Relaxed structures from a DFT study of interstitial Cu at the 30° Shockley partial in Si (Fd-3m)

They can include metastable forms and reference structures, such as a clean host or a free molecule. Learned potentials proposed many of the starting structures, and made any amorphous part.

The defect in the dipole's cell (CuSi576, charge -1), relaxed in r2SCAN:
577
Lattice="20.5541 -18.8822 0.9265 19.5229 18.8822 -0.7957 0 0 15.3992" pbc="T T T"
Si 11.993 9.023 -0.314
Si 27.566 9.825 -0.268
Si 16.497 5.887 -0.154
Si 25.377 6.675 -0.185
Si 25.36 9.023 -0.19
Si 14.231 9.808 -0.203
Si 14.26 12.176 -0.18
Si 21.014 2.743 -0.054
Si 16.55 3.531 -0.087
Si 23.221 3.536 -0.083
Si 23.167 5.887 -0.135
Si 18.722 6.668 -0.129
Si 18.704 9.025 -0.142
Si 20.928 9.808 -0.139
Si 20.938 12.164 -0.108
Si 23.158 12.95 -0.134
Si 16.501 12.952 -0.116
Si 23.194 15.306 -0.065
Si 16.557 15.312 -0.043
Si 18.8 16.107 -0.017
Si 12.383 -0.413 0.147
Si 18.916 -0.397 0.083
Si 14.555 0.387 0.074
Si 21.12 0.389 0.059
Si 25.749 -2.732 0.236
Si 12.427 -2.78 0.272
Si 28.084 -6.667 0.407
Si 10.29 -6.035 0.437
Si 10.287 -3.726 0.44
Si 30.268 -3.518 0.396
Si 30.337 -5.894 0.529
Si 8.049 -6.726 0.555
Si 5.879 -2.774 0.673
Si 32.674 -2.762 0.817
Si 5.954 -0.393 0.852
Si 3.789 0.409 0.943
Si 39.549 -0.407 1.069
Si 37.358 0.4 1.12
Cu 30.811 -1.369 1.223
Si 4.067 2.763 1.166
Si 6.336 3.528 1.249
Si 32.915 -0.353 1.278
Si 6.381 5.892 1.325
Si 33.124 3.615 1.423
Si 33.138 5.954 1.476
Si 8.631 6.644 1.524
Si 30.907 2.913 1.625
Si 28.697 6.718 1.603
Si 28.688 9.056 1.628
Si 10.882 9.824 1.591
Si 9.189 -0.625 1.721
Si 10.952 2.692 1.683
Si 13.136 5.875 1.683
Si 26.499 5.901 1.729
Si 15.355 9.028 1.735
Si 24.251 9.801 1.745
Si 24.341 2.75 1.841
Si 13.176 3.513 1.765
Si 26.539 3.548 1.776
Si 19.839 5.882 1.805
Si 15.366 6.667 1.757
Si 22.055 6.667 1.792
Si 22.035 9.019 1.782
Si 17.587 9.809 1.78
Si 24.253 12.15 1.773
Si 17.607 12.168 1.812
Si 19.836 12.954 1.827
Si 28.773 -0.336 1.925
Si 24.472 0.399 1.932
Si 17.678 2.743 1.86
Si 19.894 3.528 1.862
Si 19.887 15.31 1.9
Si 22.113 16.107 1.884
Si 15.601 -0.402 2.046
Si 22.27 -0.399 1.976
Si 11.249 0.366 2.044
Si 17.805 0.391 2.005
Si 17.965 -16.113 2.094
Si 20.192 -15.318 2.08
Si 20.182 -3.535 2.118
Si 15.731 -2.755 2.134
Si 22.399 -2.75 2.122
Si 20.243 -12.96 2.153
Si 15.827 -12.153 2.204
Si 22.474 -12.177 2.172
Si 15.827 -9.805 2.231
Si 22.492 -9.817 2.203
Si 18.043 -9.024 2.196
Si 18.022 -6.672 2.185
Si 24.715 -6.677 2.228
Si 13.574 -5.906 2.247
Si 20.239 -5.889 2.176
Si 13.532 -3.553 2.198
Si 26.875 -3.526 2.204
Si 11.388 -9.064 2.347
Si 24.726 -9.04 2.252
Si 26.949 -5.888 2.308
Si 9.172 -2.885 2.331
Si 29.11 -2.753 2.332
Si 30.874 0.695 2.332
Si 29.204 -9.857 2.408
Si 11.378 -6.726 2.373
Si 31.464 -6.682 2.492
Si 6.942 -5.956 2.5
Si 6.963 -3.618 2.548
Si 33.709 -5.919 2.671
Si 7.258 0.364 2.701
Si 33.763 -3.555 2.76
Si 36.022 -2.774 2.824
Si 2.717 -0.406 2.861
Si 0.527 0.4 2.913
Si 36.285 -0.417 3.04
Si 34.125 0.403 3.171
Si 7.481 2.704 3.156
Si 34.199 2.782 3.312
Si 32.029 6.719 3.421
Si 9.752 3.43 3.541
Si 29.791 3.719 3.538
Si 9.755 5.82 3.482
Si 29.787 6.028 3.539
Si 11.994 9.018 3.542
Si 11.991 6.641 3.585
Si 27.58 9.811 3.581
Si 14.318 2.733 3.73
Si 27.648 2.772 3.7
Si 16.491 5.883 3.698
Si 23.176 5.885 3.714
Si 18.717 6.666 3.722
Si 25.387 6.677 3.662
Si 18.703 9.023 3.707
Si 25.366 9.027 3.659
Si 14.231 9.807 3.652
Si 20.927 9.809 3.71
Si 14.257 12.176 3.682
Si 20.944 12.166 3.74
Si 16.497 12.953 3.741
Si 23.166 12.952 3.714
Si 21.021 2.743 3.795
Si 16.542 3.525 3.766
Si 23.228 3.532 3.766
Si 16.554 15.313 3.822
Si 23.215 15.309 3.78
Si 18.792 16.106 3.841
Si 18.955 -0.396 3.921
Si 25.515 -0.398 3.904
Si 21.158 0.391 3.898
Si 27.688 0.404 3.863
Si 21.277 -16.115 3.997
Si 16.887 -15.308 4.044
Si 23.52 -15.322 4.024
Si 19.061 -2.749 4.032
Si 14.444 0.384 3.954
Si 16.921 -12.952 4.112
Si 23.579 -12.963 4.1
Si 19.142 -12.169 4.088
Si 19.15 -9.813 4.118
Si 21.375 -9.032 4.124
Si 21.357 -6.676 4.109
Si 16.908 -5.892 4.111
Si 23.583 -5.898 4.138
Si 16.854 -3.54 4.058
Si 23.526 -3.542 4.067
Si 12.42 -2.776 4.128
Si 25.746 -2.743 4.109
Si 12.231 -0.43 4.053
Si 25.822 -12.19 4.168
Si 12.511 -9.832 4.243
Si 25.848 -9.823 4.19
Si 14.716 -9.028 4.166
Si 14.697 -6.679 4.16
Si 28.088 -9.044 4.306
Si 28.091 -6.666 4.258
Si 10.246 -5.914 4.294
Si 10.229 -3.553 4.303
Si 30.337 -3.485 4.303
Si 8.047 -6.725 4.407
Si 30.333 -5.865 4.371
Si 5.919 -2.793 4.515
Si 6.133 -0.431 4.64
Si 32.617 -2.742 4.659
Si 3.926 0.391 4.747
Si 30.922 0.619 4.761
Si 32.97 -0.412 5.04
Si 39.493 -0.407 4.957
Si 37.299 0.398 5.022
Si 4.086 2.755 5.005
Si 6.35 3.517 5.082
Si 6.39 5.886 5.166
Si 33.131 3.623 5.257
Si 33.14 5.959 5.325
Si 30.93 2.878 5.378
Si 8.635 6.643 5.369
Si 10.879 9.83 5.441
Si 10.925 2.677 5.549
Si 13.127 5.862 5.538
Si 28.693 6.723 5.501
Si 28.687 9.06 5.502
Si 13.161 3.497 5.62
Si 26.535 3.549 5.627
Si 26.495 5.901 5.584
Si 15.36 6.657 5.609
Si 22.057 6.666 5.638
Si 15.355 9.019 5.585
Si 22.034 9.018 5.629
Si 17.587 9.804 5.629
Si 24.25 9.8 5.594
Si 24.249 12.147 5.627
Si 28.976 -0.372 5.705
Si 17.682 2.744 5.706
Si 24.338 2.748 5.699
Si 19.897 3.529 5.709
Si 19.841 5.882 5.651
Si 17.612 12.163 5.659
Si 19.841 12.952 5.674
Si 19.897 15.309 5.745
Si 22.124 16.108 5.725
Si 17.828 0.392 5.826
Si 24.44 0.396 5.828
Si 20.184 -15.317 5.937
Si 15.633 -0.403 5.852
Si 22.245 -0.401 5.853
Si 17.955 -16.114 5.955
Si 20.239 -12.96 6.007
Si 22.469 -12.174 6.025
Si 18.043 -9.024 6.048
Si 18.019 -6.672 6.039
Si 20.237 -5.891 6.029
Si 13.538 -3.557 6.046
Si 20.179 -3.536 5.97
Si 15.736 -2.756 5.976
Si 22.395 -2.753 5.974
Si 11.096 0.346 5.994
Si 15.829 -12.151 6.051
Si 15.827 -9.803 6.082
Si 22.491 -9.814 6.053
Si 24.726 -9.035 6.103
Si 24.719 -6.673 6.078
Si 13.579 -5.909 6.089
Si 26.916 -3.517 6.064
Si 29.152 -2.702 6.145
Si 11.388 -9.067 6.173
Si 11.382 -6.73 6.174
Si 26.953 -5.883 6.154
Si 29.204 -9.858 6.257
Si 31.449 -6.674 6.333
Si 9.146 -2.873 6.309
Si 6.936 -5.959 6.354
Si 6.946 -3.622 6.427
Si 33.691 -5.904 6.523
Si 33.729 -3.535 6.601
Si 35.991 -2.766 6.676
Si 2.778 -0.405 6.658
Si 0.585 0.399 6.722
Si 7.094 0.393 6.655
Si 36.151 -0.402 6.932
Si 9.146 -0.621 6.966
Si 33.943 0.421 7.046
Si 7.453 2.722 7.026
Si 34.158 2.785 7.164
Si 9.748 5.826 7.335
Si 32.028 6.721 7.272
Si 9.737 3.439 7.397
Si 29.839 3.553 7.38
Si 29.827 5.913 7.384
Si 11.987 6.643 7.435
Si 11.993 9.02 7.389
Si 27.566 9.825 7.431
Si 27.65 2.769 7.547
Si 16.498 5.885 7.547
Si 25.377 6.675 7.513
Si 25.36 9.023 7.508
Si 14.231 9.807 7.497
Si 14.257 12.175 7.52
Si 27.835 0.423 7.636
Si 14.331 2.731 7.576
Si 21.014 2.742 7.646
Si 16.55 3.53 7.614
Si 23.221 3.535 7.617
Si 23.167 5.886 7.564
Si 18.722 6.668 7.571
Si 18.705 9.024 7.557
Si 20.928 9.808 7.56
Si 20.939 12.164 7.592
Si 16.499 12.952 7.583
Si 23.158 12.95 7.565
Si 23.196 15.306 7.634
Si 25.625 -0.395 7.725
Si 16.557 15.312 7.657
Si 18.8 16.106 7.682
Si 21.291 -16.115 7.841
Si 12.383 -0.414 7.847
Si 18.915 -0.398 7.782
Si 14.555 0.386 7.774
Si 21.118 0.389 7.759
Si 16.862 -15.316 7.898
Si 23.532 -15.324 7.865
Si 23.585 -12.965 7.944
Si 19.134 -12.173 7.94
Si 16.845 -3.538 7.91
Si 23.533 -3.535 7.915
Si 19.051 -2.75 7.883
Si 16.911 -12.958 7.964
Si 25.828 -12.195 8.011
Si 19.15 -9.816 7.968
Si 25.849 -9.826 8.037
Si 14.71 -9.032 8.017
Si 21.374 -9.032 7.975
Si 14.687 -6.682 8.013
Si 21.359 -6.675 7.959
Si 16.898 -5.891 7.963
Si 23.585 -5.893 7.987
Si 12.427 -2.78 7.971
Si 25.757 -2.743 7.951
Si 12.495 -9.815 8.095
Si 28.088 -6.663 8.108
Si 10.29 -6.035 8.136
Si 10.287 -3.726 8.139
Si 30.325 -3.45 8.149
Si 28.088 -9.043 8.154
Si 30.323 -5.841 8.213
Si 8.049 -6.726 8.255
Si 5.88 -2.774 8.373
Si 32.594 -2.717 8.524
Si 5.955 -0.394 8.551
Si 3.79 0.409 8.642
Si 39.55 -0.408 8.766
Si 37.358 0.398 8.818
Si 4.068 2.764 8.865
Si 6.337 3.528 8.948
Si 32.814 -0.376 8.981
Si 6.381 5.893 9.024
Si 33.111 3.61 9.129
Si 33.134 5.949 9.177
Si 8.63 6.646 9.223
Si 30.902 2.876 9.346
Si 28.695 6.721 9.304
Si 28.687 9.059 9.329
Si 10.878 9.836 9.285
Si 9.189 -0.625 9.421
Si 10.953 2.691 9.383
Si 13.137 5.873 9.383
Si 26.498 5.903 9.426
Si 15.357 9.027 9.433
Si 24.25 9.803 9.443
Si 24.341 2.75 9.54
Si 13.177 3.512 9.465
Si 26.538 3.551 9.476
Si 19.839 5.883 9.503
Si 15.366 6.665 9.456
Si 22.055 6.668 9.491
Si 22.035 9.02 9.481
Si 17.588 9.808 9.479
Si 17.607 12.168 9.509
Si 24.254 12.151 9.472
Si 19.836 12.953 9.526
Si 28.821 -0.375 9.64
Si 24.473 0.397 9.632
Si 17.678 2.742 9.56
Si 19.893 3.529 9.561
Si 19.888 15.31 9.598
Si 22.114 16.107 9.583
Si 15.6 -0.403 9.746
Si 22.27 -0.399 9.674
Si 11.25 0.366 9.744
Si 17.804 0.39 9.705
Si 17.965 -16.115 9.794
Si 20.191 -15.319 9.779
Si 20.18 -3.535 9.816
Si 15.731 -2.755 9.834
Si 22.396 -2.752 9.819
Si 20.243 -12.962 9.853
Si 15.823 -12.156 9.904
Si 22.473 -12.178 9.872
Si 15.825 -9.807 9.931
Si 22.491 -9.819 9.902
Si 18.042 -9.025 9.896
Si 18.021 -6.673 9.885
Si 24.712 -6.679 9.928
Si 13.575 -5.906 9.947
Si 20.238 -5.89 9.876
Si 13.532 -3.553 9.898
Si 26.898 -3.527 9.919
Si 11.387 -9.062 10.048
Si 24.724 -9.041 9.95
Si 26.942 -5.889 10.006
Si 9.173 -2.885 10.031
Si 29.12 -2.702 10.001
Si 30.883 0.616 9.957
Si 29.203 -9.855 10.107
Si 11.378 -6.724 10.073
Si 31.448 -6.664 10.171
Si 6.943 -5.956 10.199
Si 6.964 -3.618 10.248
Si 33.697 -5.908 10.361
Si 33.741 -3.542 10.43
Si 7.258 0.364 10.401
Si 36.009 -2.773 10.515
Si 2.719 -0.407 10.559
Si 0.529 0.4 10.609
Si 36.285 -0.418 10.736
Si 34.12 0.386 10.827
Si 7.481 2.704 10.856
Si 34.199 2.767 11.003
Si 32.026 6.719 11.12
Si 9.752 3.43 11.24
Si 29.785 3.719 11.234
Si 9.755 5.821 11.18
Si 29.785 6.027 11.238
Si 11.993 9.024 11.235
Si 11.99 6.644 11.281
Si 14.23 9.809 11.347
Si 27.58 9.813 11.281
Si 14.319 2.732 11.43
Si 27.643 2.777 11.399
Si 16.492 5.883 11.397
Si 23.176 5.888 11.412
Si 18.718 6.666 11.421
Si 25.385 6.683 11.358
Si 18.704 9.024 11.406
Si 25.364 9.03 11.356
Si 20.927 9.809 11.409
Si 14.254 12.178 11.369
Si 20.944 12.166 11.439
Si 16.495 12.953 11.437
Si 23.167 12.952 11.413
Si 27.686 0.413 11.535
Si 21.021 2.745 11.493
Si 16.543 3.525 11.465
Si 23.227 3.535 11.463
Si 16.55 15.312 11.512
Si 23.215 15.309 11.48
Si 18.79 16.106 11.537
Si 18.955 -0.395 11.62
Si 25.515 -0.393 11.602
Si 21.157 0.393 11.596
Si 21.279 -16.115 11.696
Si 16.884 -15.312 11.741
Si 23.522 -15.322 11.724
Si 19.06 -2.749 11.731
Si 14.444 0.383 11.654
Si 16.92 -12.956 11.811
Si 23.58 -12.962 11.799
Si 19.14 -12.171 11.787
Si 19.15 -9.814 11.817
Si 21.374 -9.033 11.824
Si 21.355 -6.676 11.809
Si 16.908 -5.892 11.811
Si 23.58 -5.896 11.837
Si 16.853 -3.54 11.758
Si 23.519 -3.54 11.764
Si 12.421 -2.776 11.829
Si 25.733 -2.738 11.799
Si 12.232 -0.431 11.752
Si 25.823 -12.189 11.866
Si 12.51 -9.831 11.943
Si 25.847 -9.821 11.889
Si 14.716 -9.028 11.866
Si 14.698 -6.679 11.86
Si 28.087 -9.041 12.004
Si 28.09 -6.662 11.955
Si 10.247 -5.914 11.994
Si 10.229 -3.553 12.004
Si 30.33 -3.456 11.982
Si 8.047 -6.723 12.107
Si 30.326 -5.843 12.057
Si 5.919 -2.793 12.215
Si 32.611 -2.73 12.341
Si 6.133 -0.431 12.34
Si 3.925 0.391 12.447
Si 30.922 0.608 12.414
Si 32.973 -0.405 12.718
Si 39.497 -0.408 12.654
Si 37.307 0.398 12.713
Si 4.086 2.755 12.705
Si 6.35 3.518 12.781
Si 33.129 3.617 12.945
Si 6.389 5.886 12.866
Si 33.14 5.954 13.02
Si 30.93 2.863 13.06
Si 8.635 6.644 13.068
Si 10.878 9.833 13.134
Si 10.925 2.677 13.248
Si 13.127 5.865 13.235
Si 28.692 6.726 13.198
Si 28.687 9.062 13.201
Si 13.161 3.498 13.319
Si 26.528 3.563 13.318
Si 26.491 5.911 13.281
Si 15.36 6.659 13.307
Si 22.057 6.667 13.337
Si 15.354 9.022 13.283
Si 22.034 9.018 13.329
Si 17.587 9.805 13.328
Si 24.25 9.799 13.294
Si 24.249 12.147 13.327
Si 28.973 -0.359 13.39
Si 17.683 2.745 13.406
Si 24.334 2.753 13.395
Si 19.897 3.529 13.408
Si 19.841 5.883 13.351
Si 17.61 12.164 13.357
Si 19.84 12.952 13.373
Si 19.894 15.31 13.443
Si 22.122 16.108 13.424
Si 22.243 -0.4 13.55
Si 17.829 0.393 13.527
Si 24.434 0.401 13.519
Si 20.186 -15.317 13.635
Si 15.634 -0.403 13.551
Si 17.958 -16.114 13.65
Si 20.239 -12.96 13.705
Si 15.828 -12.153 13.749
Si 22.47 -12.174 13.724
Si 18.043 -9.024 13.747
Si 18.019 -6.672 13.739
Si 20.237 -5.89 13.728
Si 13.539 -3.556 13.746
Si 20.178 -3.536 13.669
Si 26.899 -3.517 13.75
Si 15.737 -2.756 13.676
Si 22.393 -2.752 13.672
Si 11.095 0.347 13.693
Si 15.826 -9.804 13.781
Si 22.491 -9.814 13.753
Si 24.726 -9.034 13.802
Si 24.719 -6.672 13.778
Si 13.58 -5.908 13.789
Si 29.126 -2.697 13.819
Si 11.388 -9.066 13.872
Si 11.382 -6.729 13.874
Si 26.953 -5.883 13.853
Si 29.203 -9.857 13.954
Si 31.45 -6.668 14.017
Si 9.146 -2.873 14.009
Si 6.936 -5.959 14.054
Si 6.945 -3.622 14.127
Si 33.695 -5.91 14.217
Si 33.736 -3.542 14.259
Si 35.997 -2.766 14.371
Si 2.777 -0.405 14.358
Si 0.584 0.399 14.422
Si 7.094 0.393 14.355
Si 36.167 -0.402 14.624
Si 9.145 -0.621 14.665
Si 33.965 0.429 14.708
Si 7.452 2.722 14.726
Si 34.165 2.791 14.853
Si 9.748 5.828 15.035
Si 32.029 6.718 14.967
Si 9.737 3.44 15.097
Si 29.835 3.55 15.054
Si 29.827 5.912 15.078
Si 11.987 6.645 15.132
Si 27.64 2.785 15.235
Si 27.815 0.446 15.305
Si 14.331 2.733 15.275
Si 25.611 -0.385 15.415
Si 21.291 -16.115 15.54
Si 16.869 -15.313 15.593
Si 23.532 -15.324 15.565
Si 23.585 -12.964 15.643
Si 19.136 -12.171 15.638
Si 16.846 -3.538 15.61
Si 23.529 -3.533 15.613
Si 19.053 -2.75 15.584
Si 16.913 -12.955 15.662
Si 25.828 -12.196 15.711
Si 19.151 -9.814 15.668
Si 25.849 -9.826 15.736
Si 14.71 -9.032 15.716
Si 21.376 -9.031 15.674
Si 14.687 -6.682 15.712
Si 21.361 -6.673 15.658
Si 16.899 -5.891 15.662
Si 23.587 -5.891 15.686
Si 12.495 -9.817 15.793
Si 28.088 -9.046 15.854
